Relaxed structures from a DFT study of MoO(C2H5)F3 adsorbed on Mo(110)

They can include metastable forms and reference structures, such as a clean host or a free molecule. Learned potentials proposed many of the starting structures, and made any amorphous part.

A slab (C2F3H5Mo65O), relaxed in rev-vdW-DF2 with the first 32 atoms held:
76
Lattice="10.9074 0 0 -3.6358 10.2836 0 0 0 25" pbc="T T F"
Mo 0 0 6
Mo 2.727 0 6
Mo 5.454 0 6
Mo 8.181 0 6
Mo -0.909 2.571 6
Mo 1.818 2.571 6
Mo 4.545 2.571 6
Mo 7.272 2.571 6
Mo -1.818 5.142 6
Mo 0.909 5.142 6
Mo 3.636 5.142 6
Mo 6.363 5.142 6
Mo -2.727 7.713 6
Mo 0 7.713 6
Mo 2.727 7.713 6
Mo 5.454 7.713 6
Mo 0.909 1.285 8.226
Mo 3.636 1.285 8.226
Mo 6.363 1.285 8.226
Mo 9.089 1.285 8.226
Mo 0 3.856 8.226
Mo 2.727 3.856 8.226
Mo 5.454 3.856 8.226
Mo 8.181 3.856 8.226
Mo -0.909 6.427 8.226
Mo 1.818 6.427 8.226
Mo 4.545 6.427 8.226
Mo 7.272 6.427 8.226
Mo -1.818 8.998 8.226
Mo 0.909 8.998 8.226
Mo 3.636 8.998 8.226
Mo 6.363 8.998 8.226
Mo 4.54 2.574 10.438
Mo -1.803 5.158 10.448
Mo 2.743 7.69 10.449
Mo 1.802 10.243 10.425
Mo 2.716 0.007 10.457
Mo 10.889 0.019 10.477
Mo 1.816 2.576 10.455
Mo 7.27 2.572 10.488
Mo 9.978 2.58 10.482
Mo 0.917 5.141 10.468
Mo 3.665 5.125 10.474
Mo 6.383 5.122 10.489
Mo -2.73 7.72 10.454
Mo -0.001 7.705 10.468
Mo 5.452 7.708 10.463
Mo 4.529 10.28 10.475
Mo 0.901 1.292 12.593
Mo 3.615 1.285 12.593
Mo 6.223 1.293 12.569
Mo 2.772 3.846 12.586
Mo 0.043 3.87 12.584
Mo 1.855 6.447 12.601
Mo -0.875 6.46 12.578
Mo 4.557 6.477 12.598
Mo 7.29 6.467 12.597
Mo -1.798 9.005 12.617
Mo 0.903 8.984 12.555
Mo 6.449 8.962 12.576
Mo 8.245 3.975 12.687
Mo 3.688 9 12.672
Mo 9.106 1.302 12.787
Mo 5.47 3.854 12.773
O 7.49 0.342 13.912
Mo 7.357 2.31 14.693
F 5.804 3.771 14.835
F 8.378 4.095 14.817
F 9.27 1.636 14.982
H 5.822 0.255 15.735
H 4.823 1.768 15.741
C 5.827 1.344 15.852
H 7.454 2.51 16.844
C 6.569 1.837 17.083
H 7.016 1.025 17.669
H 5.954 2.484 17.723

A slab (C2F3H5Mo65O), relaxed in rev-vdW-DF2 with the first 32 atoms held:
76
Lattice="10.9074 0 0 -3.6358 10.2836 0 0 0 25" pbc="T T F"
Mo 0 0 6
Mo 2.727 0 6
Mo 5.454 0 6
Mo 8.181 0 6
Mo -0.909 2.571 6
Mo 1.818 2.571 6
Mo 4.545 2.571 6
Mo 7.272 2.571 6
Mo -1.818 5.142 6
Mo 0.909 5.142 6
Mo 3.636 5.142 6
Mo 6.363 5.142 6
Mo -2.727 7.713 6
Mo 0 7.713 6
Mo 2.727 7.713 6
Mo 5.454 7.713 6
Mo 0.909 1.285 8.226
Mo 3.636 1.285 8.226
Mo 6.363 1.285 8.226
Mo 9.089 1.285 8.226
Mo 0 3.856 8.226
Mo 2.727 3.856 8.226
Mo 5.454 3.856 8.226
Mo 8.181 3.856 8.226
Mo -0.909 6.427 8.226
Mo 1.818 6.427 8.226
Mo 4.545 6.427 8.226
Mo 7.272 6.427 8.226
Mo -1.818 8.998 8.226
Mo 0.909 8.998 8.226
Mo 3.636 8.998 8.226
Mo 6.363 8.998 8.226
Mo 0.026 7.704 10.434
Mo 5.443 7.724 10.447
Mo -2.685 7.75 10.431
Mo 2.73 0.012 10.488
Mo 10.902 0.009 10.483
Mo 1.806 2.586 10.453
Mo 4.534 2.558 10.455
Mo 7.269 2.566 10.455
Mo 9.989 2.577 10.467
Mo 3.644 5.132 10.486
Mo 6.342 5.147 10.472
Mo -1.811 5.153 10.482
Mo 0.902 5.158 10.48
Mo 2.748 7.696 10.482
Mo 1.82 10.271 10.454
Mo 4.539 10.28 10.45
Mo 7.231 6.489 12.507
Mo 3.645 1.285 12.562
Mo 6.398 1.252 12.578
Mo 9.017 1.386 12.618
Mo 0.07 3.753 12.602
Mo 2.717 3.835 12.606
Mo 1.727 6.417 12.595
Mo -1.711 8.934 12.6
Mo 0.889 8.972 12.602
Mo 3.679 8.998 12.599
Mo 6.305 9.062 12.602
Mo 0.869 1.308 12.656
Mo 5.41 3.825 12.689
Mo 8.212 3.867 12.7
Mo -0.951 6.41 12.721
Mo 4.54 6.417 12.812
O 8.434 5.525 13.966
F -2.971 9.839 14.079
H 5.484 2.741 14.379
Mo 6.343 5.649 14.627
F 4.44 6.346 14.979
C 5.694 3.638 15.102
H 6.617 3.264 15.589
H 3.585 3.962 15.592
F 6.924 6.915 15.929
C 4.521 3.663 16.089
H 4.372 2.667 16.538
H 4.699 4.376 16.909

A slab (C2F3H5Mo65O), relaxed in rev-vdW-DF2 with the first 32 atoms held:
76
Lattice="10.9074 0 0 -3.6358 10.2836 0 0 0 25" pbc="T T F"
Mo 0 0 6
Mo 2.727 0 6
Mo 5.454 0 6
Mo 8.181 0 6
Mo -0.909 2.571 6
Mo 1.818 2.571 6
Mo 4.545 2.571 6
Mo 7.272 2.571 6
Mo -1.818 5.142 6
Mo 0.909 5.142 6
Mo 3.636 5.142 6
Mo 6.363 5.142 6
Mo -2.727 7.713 6
Mo 0 7.713 6
Mo 2.727 7.713 6
Mo 5.454 7.713 6
Mo 0.909 1.285 8.226
Mo 3.636 1.285 8.226
Mo 6.363 1.285 8.226
Mo 9.089 1.285 8.226
Mo 0 3.856 8.226
Mo 2.727 3.856 8.226
Mo 5.454 3.856 8.226
Mo 8.181 3.856 8.226
Mo -0.909 6.427 8.226
Mo 1.818 6.427 8.226
Mo 4.545 6.427 8.226
Mo 7.272 6.427 8.226
Mo -1.818 8.998 8.226
Mo 0.909 8.998 8.226
Mo 3.636 8.998 8.226
Mo 6.363 8.998 8.226
Mo -0.004 7.716 10.445
Mo 2.762 7.741 10.425
Mo 5.446 0.004 10.456
Mo 8.189 0.006 10.471
Mo 1.804 2.582 10.476
Mo 4.521 2.582 10.477
Mo 7.265 2.571 10.454
Mo 9.989 2.556 10.455
Mo -1.799 5.134 10.482
Mo 0.905 5.137 10.484
Mo 6.366 5.147 10.462
Mo 3.633 5.158 10.48
Mo -2.701 7.693 10.475
Mo 5.48 7.704 10.451
Mo -3.632 10.278 10.467
Mo -0.913 10.283 10.454
Mo 9.076 1.249 12.582
Mo 0.913 1.252 12.587
Mo 3.631 1.291 12.58
Mo 6.363 1.268 12.615
Mo 5.524 3.792 12.574
Mo 8.148 3.836 12.595
Mo 7.236 6.404 12.601
Mo 1.753 6.518 12.566
Mo -1.794 8.975 12.584
Mo 0.91 9.007 12.6
Mo 3.642 9.006 12.558
Mo 6.357 8.964 12.601
Mo -0.068 3.787 12.665
Mo 4.565 6.38 12.674
Mo 2.692 3.856 12.828
Mo -0.924 6.43 12.794
O 3.079 5.712 13.934
H 3.327 3.181 14.598
F -0.163 3.738 14.8
Mo 1.169 5.252 14.751
F -0.738 6.234 14.867
C 2.496 3.606 15.306
H 1.279 1.79 15.392
C 1.913 2.415 16.045
H 3.146 4.222 15.958
F 1.638 6.634 15.958
H 2.709 1.766 16.448
H 1.286 2.74 16.89

A slab (C2F3H5Mo65O), relaxed in rev-vdW-DF2 with the first 32 atoms held:
76
Lattice="10.9074 0 0 -3.6358 10.2836 0 0 0 25" pbc="T T F"
Mo 0 0 6
Mo 2.727 0 6
Mo 5.454 0 6
Mo 8.181 0 6
Mo -0.909 2.571 6
Mo 1.818 2.571 6
Mo 4.545 2.571 6
Mo 7.272 2.571 6
Mo -1.818 5.142 6
Mo 0.909 5.142 6
Mo 3.636 5.142 6
Mo 6.363 5.142 6
Mo -2.727 7.713 6
Mo 0 7.713 6
Mo 2.727 7.713 6
Mo 5.454 7.713 6
Mo 0.909 1.285 8.226
Mo 3.636 1.285 8.226
Mo 6.363 1.285 8.226
Mo 9.089 1.285 8.226
Mo 0 3.856 8.226
Mo 2.727 3.856 8.226
Mo 5.454 3.856 8.226
Mo 8.181 3.856 8.226
Mo -0.909 6.427 8.226
Mo 1.818 6.427 8.226
Mo 4.545 6.427 8.226
Mo 7.272 6.427 8.226
Mo -1.818 8.998 8.226
Mo 0.909 8.998 8.226
Mo 3.636 8.998 8.226
Mo 6.363 8.998 8.226
Mo 4.542 2.573 10.447
Mo -1.804 5.157 10.449
Mo 2.743 7.688 10.444
Mo 1.8 10.243 10.423
Mo 2.716 0.007 10.46
Mo 10.887 0.02 10.478
Mo 1.822 2.572 10.458
Mo 7.276 2.575 10.485
Mo 9.982 2.578 10.484
Mo 0.916 5.138 10.466
Mo 3.663 5.126 10.473
Mo 6.381 5.125 10.485
Mo -2.729 7.723 10.457
Mo -0.001 7.703 10.468
Mo 5.45 7.708 10.462
Mo 4.528 10.281 10.476
Mo 0.906 8.973 12.542
Mo 0.892 1.289 12.595
Mo 3.616 1.287 12.635
Mo 6.246 1.301 12.563
Mo 0.038 3.864 12.589
Mo 2.756 3.854 12.579
Mo 1.854 6.443 12.602
Mo -0.873 6.453 12.578
Mo 4.554 6.475 12.596
Mo 7.286 6.467 12.598
Mo -1.804 9 12.613
Mo 6.444 8.968 12.579
Mo 8.235 3.983 12.675
Mo 3.682 8.996 12.67
Mo 9.122 1.285 12.795
Mo 5.471 3.859 12.755
O 7.488 0.327 13.915
Mo 7.271 2.313 14.676
H 3.905 0.765 14.836
F 8.296 4.09 14.803
F 5.747 3.745 14.853
F 9.182 1.693 14.998
H 3.933 2.451 15.52
C 4.261 1.416 15.682
C 5.761 1.288 15.831
H 6.073 0.233 15.884
H 3.71 1.02 16.553
H 6.092 1.803 16.766
